Relaxed structures from a DFT study of these cases:
- an O vacancy with added N near the interface of amorphous HfO2 on amorphous InGa3Zn2O8
- an O vacancy near the interface of amorphous HfO2 on amorphous InGa3Zn2O8

They can include metastable forms and reference structures, such as a clean host or a free molecule. Learned potentials proposed many of the starting structures, and made any amorphous part.

A periodic cell (Ga30Hf40In10NO159Zn20, charge +4, net moment 1 μB), relaxed in r2SCAN:
260
Lattice="11 0 0 0 11 0 0 0 25.96" pbc="T T T"
O 0.662 1.345 0.339
Ga 0.854 4.846 0.26
Ga 1.839 9.364 0.552
O 4.302 0.003 0.658
O 4.516 5.767 0.671
O 0.649 7.978 0.761
O 3.495 8.48 0.888
Zn 4.787 1.896 1.039
O 10.269 5.832 0.959
In 9.736 2.462 1.106
O 7.68 9.977 1.338
O 1.852 5.512 1.715
O 7.185 5.886 1.727
Zn 7.287 0.865 1.773
Zn 7.094 7.99 1.823
In 9.776 9.853 1.863
O 1.015 10.365 1.911
Ga 1.406 1.306 2.118
Ga 4.517 9.788 2.109
O 3.16 2.038 2.182
O 6.248 2.606 2.176
Zn 5.812 4.554 2.217
Ga 0.521 6.789 2.292
O 9.082 7.807 2.307
O 0.586 3.054 2.354
O 9.332 0.886 2.483
Ga 8.905 5.601 2.547
In 3.481 6.791 2.46
O 8.879 3.723 2.564
Zn 2.668 3.848 2.719
O 5.242 8.088 2.861
O 5.768 0.057 3.016
O 1.716 7.883 3.159
O 4.272 4.932 3.365
O 3.329 10.187 3.455
O 10.596 5.801 3.568
Zn 4.054 1.016 3.72
Zn 7.608 2.821 3.696
Ga 1.498 9.687 3.73
Ga 0.196 4.077 3.89
O 1.17 0.771 4.044
O 10.315 9.654 4
O 8.167 6.069 4.286
In 10.086 0.805 4.517
In 9.082 7.951 4.495
Ga 6.742 10.646 4.505
O 1.93 4.284 4.564
Ga 5.469 7.876 4.723
O 7.119 8.881 4.681
O 8.012 0.992 4.949
O 3.498 6.927 4.865
O 10.253 2.97 5.022
O 6.599 3.568 5.108
Ga 3.498 5.074 5.166
O 3.695 1.981 5.276
Ga 7.224 5.196 5.563
O 1.65 9.372 5.599
O 5.894 6.431 5.741
O 5.89 0.218 6.033
In 1.917 1.236 6.004
Ga 2.787 8.067 6.106
Zn 5.073 2.894 6.197
O 4.598 8.706 6.377
O 10.819 0.31 6.544
O 9.755 7.898 6.466
Zn 0.035 9.309 6.673
Ga 7.445 1.123 6.792
Ga 10.438 3.398 6.795
O 4.077 4.531 6.848
Ga 4.754 10.385 7.178
O 1.033 2.618 7.324
O 10.534 5.146 7.275
O 7.947 5.186 7.287
O 3.052 0.059 7.42
Zn 5.664 7.235 7.435
O 6.295 2.313 7.624
O 9.078 2.315 7.561
Ga 9.123 6.611 7.62
O 2.046 7.464 7.686
O 8.297 10.765 7.819
Ga 9.933 0.635 8.165
Zn 0.968 5.896 8.152
O 7.419 7.644 8.251
In 7.692 3.599 8.687
O 0.404 9.822 8.685
O 5.763 10.431 8.728
Ga 4.244 4.672 8.757
O 4.566 6.665 8.926
Ga 7.456 9.41 8.88
Ga 2.206 10.348 8.89
Zn 1.797 2.638 8.996
O 3.782 2.879 9.185
O 10.208 6.886 9.22
Zn 5.454 1.564 9.286
Ga 2.859 7.417 9.415
O 2.379 5.484 9.514
O 3.473 9.188 9.544
O 6.027 4.609 9.57
O 1.993 0.755 10.03
O 9.959 1.028 9.997
Ga 10.72 8.63 9.985
O 7.184 2.061 10.144
In 6.362 6.596 10.195
O 8.961 9.344 10.152
O 8.897 4.152 10.481
O 6.428 8.772 10.515
O 1.36 7.844 10.634
Ga 4.882 9.898 10.632
Ga 9.601 5.861 10.707
O 1.243 3.148 10.792
O 4.792 0.727 10.946
Ga 8.356 0.897 10.928
Zn 0.462 0.275 11.031
In 3.259 2.078 11.22
O 8.192 6.844 11.242
Ga 1.91 4.919 11.271
Zn 7.378 3.465 11.639
O 0.085 5.314 11.644
O 3.519 4.093 11.716
Ga 7.973 8.759 11.688
O 0.019 9.555 11.912
In 10.401 3.098 11.976
O 5.293 6.44 11.985
O 7.606 10.682 12.114
O 4.452 9.222 12.306
O 8.555 2.002 12.473
Ga 1.117 8.058 12.532
O 0.214 1.142 12.741
Ga 4.781 4.881 12.698
O 2.159 6.334 12.854
O 6.158 3.672 13.072
Zn 5.725 7.918 13.118
O 10.525 7.352 13.347
O 3.208 1.45 13.389
O 7.6 8.311 13.442
O 1.119 3.615 13.517
Zn 10.329 10.46 13.471
O 9.577 4.359 13.61
Hf 0.28 5.523 13.813
Zn 4.17 10.165 13.822
Hf 7.285 0.782 13.863
N 3.829 2.489 14.046
O 1.908 8.507 14.235
Hf 1.208 1.883 14.365
O 4.497 5.232 14.546
Zn 8.854 7.262 14.454
Hf 3.18 6.881 14.722
O 8.741 10.787 14.674
O 4.882 8.053 14.908
O 5.965 10.632 14.947
O 4.686 1.999 15.01
Hf 5.949 3.846 15.149
O 7.596 2.418 15.171
O 0.328 10.887 15.22
O 10.384 2.27 15.272
O 7.386 5.203 15.33
O 3.099 10.539 15.274
O 1.681 5.673 15.358
Hf 9.183 3.961 15.574
O 10.108 5.855 15.587
O 2.251 2.062 16.082
Hf 1.531 9.476 16.108
Hf 9.639 0.712 16.224
O 7.894 7.709 16.226
Hf 6.16 8.967 16.273
Hf 4.007 0.621 16.67
O 2.683 7.731 16.659
O 10.929 8.122 16.712
O 0.039 3.971 17.044
Hf 0.651 6.205 17.017
O 5.739 4.23 17.25
Hf 7.117 5.973 17.274
O 8.498 4.419 17.479
O 5.522 7.298 17.514
O 5.817 1.183 17.586
O 4.807 9.782 17.556
O 10.24 10.403 17.636
Hf 1.783 3.125 17.685
O 7.53 9.866 17.73
O 2.376 10.596 17.683
Hf 9.165 8.549 17.799
O 9.348 1.823 17.907
O 2.225 5.082 18.025
O 3.498 2.061 18.233
Hf 3.74 8.031 18.447
Hf 5.384 2.829 18.73
O 8.213 6.929 18.672
O 0.881 1.719 18.763
Hf 9.893 3.694 18.816
O 10.699 5.828 18.832
O 1.693 7.681 19.072
Hf 6.555 0.067 19.3
Hf 10.186 0.519 19.337
Hf 2.733 0.486 19.565
O 10.086 8.466 19.583
O 7.025 2.181 19.745
O 3.883 6.448 19.745
Hf 1.734 5.764 19.931
O 3.449 9.504 19.992
O 4.751 0.978 20.074
O 0.77 3.936 20.066
O 8.643 4.592 20.068
O 8.433 10.869 20.149
O 0.883 10.761 20.268
O 4.639 3.651 20.409
Hf 9.403 6.492 20.422
O 9.814 2.225 20.524
Hf 0.862 8.769 20.648
O 6.215 9.803 20.909
O 2.449 1.863 21.111
O 0.339 6.79 21.288
O 8.096 7.716 21.335
Hf 7.693 3.289 21.387
Hf 0.581 2.469 21.532
Hf 4.593 5.423 21.462
O 6.606 4.973 21.824
O 2.53 5.537 21.773
Hf 4.41 9.106 21.872
Hf 8.161 9.66 21.867
O 10.298 9.525 21.97
Hf 4.3 2.075 22.057
O 5.319 7.261 22.06
O 2.334 8.411 22.085
O 9.08 5.575 22.354
O 4.207 0.025 22.496
O 6.291 2.191 22.508
Hf 7.269 6.682 22.939
O 4.216 4.001 22.964
O 8.71 2.854 23.053
O 0.481 3.606 23.094
O 0.466 1.011 23.16
Hf 1.607 6.772 23.15
O 7.29 8.708 23.511
O 8.723 10.797 23.526
Hf 10.721 10.224 23.804
O 3.194 1.75 24.023
Hf 9.614 4.478 23.983
O 0.312 8.233 23.951
O 4.312 8.979 23.998
O 3.155 6.396 24.34
O 5.84 5.972 24.423
Hf 7.131 2.21 24.479
O 0.322 5.824 24.552
Hf 3.928 10.9 24.581
O 6.08 0.317 24.656
Hf 1.28 2.23 24.653
O 8.574 6.448 24.652
Hf 4.152 4.502 24.917
O 1.91 10.296 24.926
O 8.03 3.923 25.185
Hf 7.521 9.999 25.189
Hf 4.679 7.498 25.343
O 5.423 3 25.427
Hf 10.204 7.401 25.442
O 10.684 3.499 25.515
O 2.324 3.859 25.495
O 9.644 9.444 25.548
Zn 7.185 5.521 25.834
O 8.216 1.244 25.901
O 6.362 8.363 25.942

A periodic cell (Ga30Hf40In10NO159Zn20, charge +4, net moment 1 μB), relaxed in r2SCAN:
260
Lattice="11 0 0 0 11 0 0 0 25.96" pbc="T T T"
Ga 0.82 4.825 0.29
O 0.627 1.333 0.353
O 4.426 5.836 0.624
Ga 1.821 9.345 0.553
O 4.299 0.022 0.67
O 0.607 7.98 0.787
O 3.487 8.499 0.877
O 10.248 5.814 0.985
Zn 4.809 1.921 1.055
In 9.71 2.437 1.1
O 7.676 9.968 1.342
O 1.84 5.497 1.729
Zn 7.272 0.833 1.764
O 7.135 5.809 1.787
Zn 7.069 7.955 1.814
In 9.778 9.844 1.843
O 1.028 10.36 1.917
Ga 1.419 1.302 2.107
Ga 4.512 9.773 2.095
O 3.171 2.039 2.179
O 6.311 2.524 2.219
O 0.607 3.055 2.345
Ga 0.552 6.79 2.308
O 9.047 7.796 2.264
In 3.514 6.757 2.425
O 9.34 0.877 2.493
Ga 8.915 5.61 2.521
O 8.937 3.724 2.59
Zn 5.976 4.422 2.647
Zn 2.658 3.834 2.739
O 5.244 8.073 2.861
O 5.769 0.016 3.019
O 1.769 7.875 3.146
O 4.249 4.912 3.39
O 3.351 10.179 3.466
O 10.608 5.828 3.581
Zn 4.086 1.007 3.692
Zn 7.779 2.702 3.742
Ga 1.536 9.67 3.719
Ga 0.179 4.085 3.86
O 1.208 0.771 4.034
O 10.338 9.635 3.974
O 8.191 6.097 4.255
In 10.136 0.783 4.503
In 9.097 7.959 4.466
Ga 6.761 10.637 4.492
O 1.904 4.267 4.598
Ga 5.471 7.88 4.719
O 7.135 8.877 4.687
O 6.539 3.699 4.845
O 8.044 0.997 4.936
O 3.51 6.914 4.881
O 10.258 2.971 5.01
O 3.74 2.002 5.236
Ga 3.465 5.073 5.19
Ga 7.244 5.231 5.511
O 1.681 9.349 5.593
O 5.92 6.45 5.744
O 5.934 0.218 6.028
In 1.978 1.238 5.979
Zn 5.122 2.95 6.101
Ga 2.815 8.052 6.119
O 9.773 7.902 6.437
O 4.628 8.691 6.385
O 10.884 0.299 6.491
Zn 0.068 9.29 6.654
Ga 7.49 1.109 6.791
Ga 10.527 3.401 6.773
O 4.117 4.544 6.868
O 7.976 5.213 7.216
Ga 4.8 10.37 7.161
O 1.098 2.596 7.325
O 10.577 5.134 7.318
O 3.109 0.062 7.401
Zn 5.713 7.227 7.448
O 9.147 2.31 7.498
O 6.359 2.398 7.495
Ga 9.176 6.62 7.601
O 2.125 7.424 7.709
O 8.37 10.774 7.797
Ga 10.031 0.646 8.104
Zn 1.004 5.896 8.221
O 7.46 7.633 8.28
In 7.792 3.629 8.578
O 0.475 9.816 8.624
O 5.83 10.43 8.691
Ga 4.27 4.666 8.795
Ga 7.511 9.417 8.857
Ga 2.262 10.341 8.871
Zn 1.882 2.601 9.003
O 4.664 6.624 8.977
Zn 5.478 1.571 9.189
O 3.869 2.875 9.205
O 10.283 6.947 9.179
Ga 2.926 7.411 9.437
O 3.548 9.185 9.527
O 2.462 5.483 9.572
O 6.148 4.572 9.732
O 10.118 1.066 9.908
O 7.258 2.013 9.916
O 2.059 0.751 9.996
Ga 10.785 8.701 9.968
O 9.015 9.376 10.098
O 8.958 4.247 10.321
In 6.43 6.632 10.268
Ga 9.663 5.925 10.648
O 1.415 7.873 10.621
O 6.49 8.816 10.552
Ga 4.937 9.913 10.645
Ga 8.486 0.946 10.719
O 1.295 3.158 10.761
O 4.93 0.741 10.909
Zn 0.592 0.389 11.139
In 3.332 1.999 11.297
Zn 7.14 3.573 11.307
Ga 1.988 4.867 11.335
O 8.283 6.912 11.251
O 0.126 5.345 11.614
Ga 8.062 8.826 11.681
O 3.608 4.023 11.774
In 10.411 3.217 11.853
O 0.065 9.598 11.882
O 7.89 10.798 12.036
O 5.453 6.403 12.116
O 8.49 2.311 12.155
O 4.476 9.246 12.323
Ga 1.118 8.052 12.496
O 10.847 1.249 12.706
Ga 4.876 4.824 12.741
O 2.21 6.296 12.846
O 2.61 0.964 12.963
O 6.158 3.436 13.088
Zn 5.752 8.033 13.18
O 10.569 7.36 13.333
O 1.197 3.623 13.436
O 7.662 8.4 13.438
Zn 3.382 10.237 13.419
Zn 10.161 10.464 13.384
Hf 7.517 1.252 13.513
O 9.636 4.356 13.623
Hf 0.305 5.514 13.8
O 1.991 8.524 14.135
Hf 1.248 1.82 14.176
Zn 8.868 7.295 14.464
N 5.657 0.774 14.587
O 4.471 5.083 14.571
O 8.596 10.972 14.569
Hf 3.19 6.847 14.712
O 4.922 7.928 14.96
O 4.925 1.775 15.132
O 0.242 10.847 15.122
O 7.758 2.48 15.195
Hf 5.952 3.785 15.214
O 10.476 2.312 15.305
O 7.346 5.173 15.345
O 3.064 10.475 15.282
O 1.677 5.661 15.371
O 5.65 10.726 15.387
Hf 9.246 4.01 15.602
O 10.1 5.939 15.559
O 2.363 2.091 15.881
Hf 9.552 0.807 16.122
Hf 1.451 9.502 16.078
O 7.816 7.675 16.262
Hf 6.029 8.807 16.457
O 2.605 7.71 16.642
Hf 3.915 0.533 16.714
O 10.879 8.155 16.721
O 10.99 4.061 17.013
Hf 0.649 6.26 17.038
O 5.715 4.154 17.27
Hf 7.108 5.914 17.311
Hf 1.737 3.108 17.457
O 8.499 4.452 17.492
O 5.445 7.223 17.593
O 10.034 10.443 17.556
O 5.719 1.107 17.698
O 4.646 9.696 17.679
O 2.21 10.614 17.665
Hf 9.093 8.554 17.819
O 9.265 1.884 17.861
O 7.365 9.752 17.854
O 2.177 4.999 18.061
O 3.387 2.05 18.209
Hf 3.599 8.001 18.5
O 0.773 1.853 18.669
O 8.167 6.914 18.698
Hf 5.276 2.785 18.779
Hf 9.905 3.704 18.838
O 10.662 5.828 18.83
O 1.598 7.624 19.032
Hf 10.062 0.559 19.261
Hf 6.467 0.033 19.358
Hf 2.604 0.543 19.572
O 10.047 8.477 19.573
O 6.925 2.158 19.788
O 3.797 6.454 19.8
Hf 1.653 5.712 19.962
O 3.215 9.512 20.028
O 4.618 0.979 20.11
O 8.602 4.578 20.073
O 0.587 3.992 20.241
O 0.744 10.82 20.21
O 8.373 10.851 20.152
O 4.552 3.652 20.439
Hf 9.364 6.483 20.435
O 9.718 2.203 20.51
Hf 0.838 8.801 20.629
O 6.13 9.793 20.963
O 2.333 1.878 21.128
O 0.297 6.823 21.28
O 8.049 7.705 21.337
Hf 7.629 3.288 21.384
Hf 4.529 5.428 21.509
Hf 0.453 2.439 21.579
O 6.553 4.98 21.822
O 2.455 5.514 21.798
Hf 4.312 9.108 21.905
Hf 8.133 9.641 21.875
O 10.279 9.504 21.974
Hf 4.218 2.079 22.077
O 5.253 7.269 22.1
O 2.253 8.418 22.123
O 9.042 5.583 22.377
O 4.127 0.033 22.513
O 6.214 2.201 22.525
O 8.655 2.857 23.05
O 4.16 4.006 22.994
Hf 7.235 6.672 22.962
O 0.415 3.582 23.143
O 0.417 0.992 23.193
Hf 1.538 6.761 23.16
O 7.281 8.687 23.532
O 8.695 10.777 23.525
Hf 10.689 10.195 23.817
O 3.148 1.756 24.041
Hf 9.564 4.473 24.01
O 0.249 8.209 23.984
O 4.268 9.002 23.997
O 3.12 6.408 24.305
O 5.816 5.953 24.436
Hf 7.085 2.201 24.479
O 0.274 5.812 24.584
Hf 3.892 10.913 24.604
O 6.051 0.311 24.652
Hf 1.237 2.228 24.666
O 8.521 6.412 24.697
Hf 4.104 4.513 24.948
O 1.877 10.285 24.933
O 7.998 3.892 25.217
Hf 7.495 9.997 25.197
Hf 4.653 7.499 25.319
O 5.393 3.011 25.442
O 10.644 3.491 25.537
O 2.284 3.852 25.514
Hf 10.146 7.38 25.478
O 9.616 9.44 25.56
O 8.197 1.22 25.886
Zn 7.088 5.443 25.894
O 6.329 8.366 25.956

A periodic cell (Ga30Hf40In10NO159Zn20, charge +3), relaxed in r2SCAN:
260
Lattice="11 0 0 0 11 0 0 0 25.96" pbc="T T T"
O 6.334 8.369 0.005
Ga 0.835 4.844 0.27
O 0.629 1.33 0.353
O 4.427 5.841 0.62
Ga 1.823 9.348 0.556
O 4.303 0.022 0.67
O 0.609 7.984 0.789
O 3.488 8.5 0.877
O 10.255 5.827 0.981
Zn 4.813 1.922 1.055
In 9.721 2.437 1.104
O 7.681 9.968 1.351
O 1.838 5.49 1.729
Zn 7.281 0.835 1.773
O 7.131 5.804 1.798
Zn 7.062 7.953 1.823
In 9.774 9.837 1.857
O 1.024 10.356 1.926
Ga 1.413 1.292 2.113
Ga 4.506 9.771 2.094
O 3.166 2.029 2.174
O 6.313 2.517 2.228
Ga 0.549 6.783 2.307
O 9.033 7.785 2.29
O 0.6 3.037 2.36
In 3.514 6.743 2.422
O 9.341 0.878 2.507
Ga 8.913 5.616 2.531
O 8.94 3.728 2.589
Zn 2.644 3.822 2.734
Zn 5.978 4.41 2.662
O 5.233 8.066 2.864
O 5.763 0.009 3.015
O 1.769 7.871 3.138
O 4.241 4.89 3.386
O 3.347 10.178 3.469
O 10.608 5.82 3.581
Zn 4.085 1.005 3.694
Ga 1.535 9.663 3.729
Zn 7.799 2.701 3.759
Ga 0.157 4.07 3.868
O 1.198 0.761 4.048
O 10.317 9.627 3.985
O 8.195 6.072 4.281
In 10.124 0.764 4.527
In 9.074 7.95 4.487
Ga 6.744 10.63 4.496
O 1.888 4.242 4.594
Ga 5.45 7.872 4.724
O 7.114 8.87 4.688
O 8.027 0.982 4.948
O 6.541 3.684 4.856
O 3.49 6.881 4.873
O 10.218 2.96 5.011
O 3.735 2.032 5.215
Ga 3.453 5.04 5.188
Ga 7.234 5.217 5.538
O 1.641 9.307 5.588
O 5.911 6.444 5.742
O 5.897 0.21 6.019
In 1.966 1.295 5.974
Zn 5.124 2.938 6.115
Ga 2.776 8.011 6.11
O 4.588 8.672 6.365
O 10.864 0.309 6.52
O 9.728 7.895 6.461
Zn 0.035 9.284 6.661
Ga 7.463 1.079 6.805
Ga 10.468 3.383 6.783
O 4.114 4.529 6.865
Ga 4.756 10.351 7.148
O 1.085 2.653 7.302
O 10.52 5.125 7.295
O 7.928 5.183 7.257
O 3.07 0.07 7.362
Zn 5.664 7.207 7.449
O 9.109 2.287 7.527
O 6.332 2.362 7.522
Ga 9.128 6.604 7.624
O 2.068 7.381 7.685
O 8.342 10.73 7.782
Ga 9.983 0.602 8.145
Zn 0.949 5.86 8.218
O 7.405 7.61 8.293
In 7.748 3.591 8.635
O 0.42 9.805 8.621
O 5.8 10.396 8.665
Ga 4.238 4.648 8.803
Ga 2.207 10.351 8.83
Ga 7.479 9.398 8.874
Zn 1.802 2.609 9.011
O 4.609 6.609 8.969
Zn 5.451 1.528 9.196
O 3.819 2.86 9.199
O 10.241 6.908 9.193
Ga 2.865 7.392 9.42
O 3.5 9.167 9.407
O 2.405 5.458 9.551
O 6.097 4.551 9.732
O 10.054 1.035 9.943
O 2.006 0.756 9.956
O 7.218 1.966 9.973
Ga 10.761 8.687 9.989
O 8.982 9.307 10.094
In 6.377 6.618 10.261
O 8.903 4.204 10.386
O 1.39 7.864 10.612
O 6.454 8.835 10.571
Ga 4.84 9.855 10.6
Ga 9.614 5.901 10.668
O 1.209 3.143 10.765
O 4.832 0.681 10.856
Ga 8.459 0.961 10.853
Zn 0.58 0.403 11.149
In 3.298 2.021 11.26
Ga 1.91 4.853 11.315
O 8.219 6.872 11.256
Zn 7.088 3.528 11.394
O 0.085 5.344 11.616
Ga 8.036 8.778 11.698
O 3.534 4.048 11.761
In 10.308 3.21 11.923
O 0.065 9.607 11.868
O 5.34 6.462 12.065
O 4.243 9.131 12.207
O 8.097 10.706 12.165
O 8.354 2.24 12.299
Ga 1.11 8.088 12.51
O 10.798 1.248 12.705
Ga 4.762 4.908 12.737
O 2.169 6.333 12.848
O 2.566 1.028 12.926
O 6.07 3.598 13.085
Zn 5.649 8.092 13.119
O 10.508 7.375 13.292
Zn 10.001 10.496 13.298
O 1.132 3.644 13.443
O 7.569 8.345 13.441
Zn 3.617 10.451 13.373
O 9.588 4.418 13.609
Hf 7.361 1.101 13.719
O 5.491 0.277 13.759
Hf 0.293 5.556 13.797
Hf 1.209 1.828 14.164
O 1.897 8.499 14.207
Zn 8.807 7.255 14.451
O 4.434 5.191 14.578
Hf 3.175 6.912 14.723
O 8.542 10.877 14.752
O 4.913 8.061 14.95
N 5.705 0.658 15.108
O 0.264 10.88 15.123
O 7.698 2.585 15.164
Hf 5.94 3.847 15.169
O 3.131 10.472 15.238
O 4.976 1.954 15.306
O 10.416 2.322 15.264
O 7.368 5.245 15.365
O 1.684 5.683 15.363
Hf 9.224 4.008 15.575
O 10.112 5.943 15.564
O 2.318 2.088 15.867
Hf 1.494 9.53 16.04
Hf 9.626 0.769 16.152
O 7.868 7.685 16.286
Hf 6.063 8.774 16.473
Hf 3.975 0.619 16.607
O 2.631 7.726 16.66
O 10.912 8.169 16.733
O 0.014 4.05 17.008
Hf 0.651 6.269 17.013
O 5.753 4.217 17.299
Hf 7.15 5.892 17.326
Hf 1.771 3.129 17.452
O 8.535 4.442 17.497
O 5.484 7.245 17.59
O 4.684 9.722 17.584
O 10.103 10.433 17.606
O 2.266 10.647 17.645
O 5.766 1.098 17.738
Hf 9.126 8.56 17.821
O 9.309 1.87 17.88
O 7.401 9.768 17.865
O 2.195 5.028 18.053
O 3.439 2.096 18.182
Hf 3.625 8.052 18.488
O 0.814 1.881 18.681
O 8.198 6.923 18.717
Hf 5.328 2.806 18.75
Hf 9.947 3.703 18.829
O 10.694 5.845 18.829
O 1.636 7.67 19.062
Hf 10.107 0.566 19.287
Hf 6.514 0.061 19.364
Hf 2.662 0.555 19.518
O 10.066 8.478 19.596
O 6.969 2.177 19.8
O 3.834 6.481 19.778
Hf 1.684 5.745 19.941
O 3.313 9.538 20.01
O 4.653 1.001 20.118
O 8.639 4.58 20.07
O 0.62 4.021 20.249
O 0.808 10.828 20.204
O 8.415 10.866 20.175
O 4.599 3.666 20.424
Hf 9.392 6.487 20.432
O 9.765 2.216 20.528
Hf 0.845 8.819 20.635
O 6.172 9.807 20.978
O 2.375 1.89 21.111
O 0.317 6.832 21.292
Hf 7.666 3.304 21.387
O 8.086 7.712 21.36
Hf 4.555 5.439 21.48
Hf 0.509 2.465 21.568
O 6.578 4.992 21.821
O 2.49 5.541 21.782
Hf 4.35 9.123 21.894
Hf 8.153 9.65 21.883
O 10.303 9.535 21.982
Hf 4.251 2.085 22.052
O 5.281 7.276 22.099
O 2.283 8.437 22.11
O 9.057 5.573 22.381
O 4.161 0.043 22.517
O 6.243 2.213 22.53
O 4.179 4.017 22.978
Hf 7.253 6.675 22.963
O 8.677 2.856 23.064
Hf 1.561 6.78 23.143
O 0.441 1.003 23.193
O 0.442 3.589 23.152
O 7.296 8.693 23.544
O 8.71 10.786 23.54
Hf 10.707 10.216 23.825
O 3.162 1.762 24.044
Hf 9.582 4.471 24.011
O 0.27 8.225 23.98
O 4.282 9.008 23.998
O 3.133 6.414 24.301
O 5.83 5.958 24.442
Hf 7.102 2.205 24.481
O 0.294 5.825 24.574
Hf 3.906 10.92 24.6
O 6.065 0.317 24.662
Hf 1.254 2.233 24.668
O 8.534 6.415 24.7
Hf 4.12 4.516 24.931
O 1.887 10.293 24.939
O 8.013 3.897 25.224
Hf 7.506 9.999 25.203
Hf 4.66 7.503 25.317
O 5.406 3.017 25.444
O 10.662 3.5 25.545
O 2.301 3.861 25.511
Hf 10.161 7.387 25.464
O 9.626 9.442 25.57
O 8.21 1.225 25.896
Zn 7.099 5.445 25.901
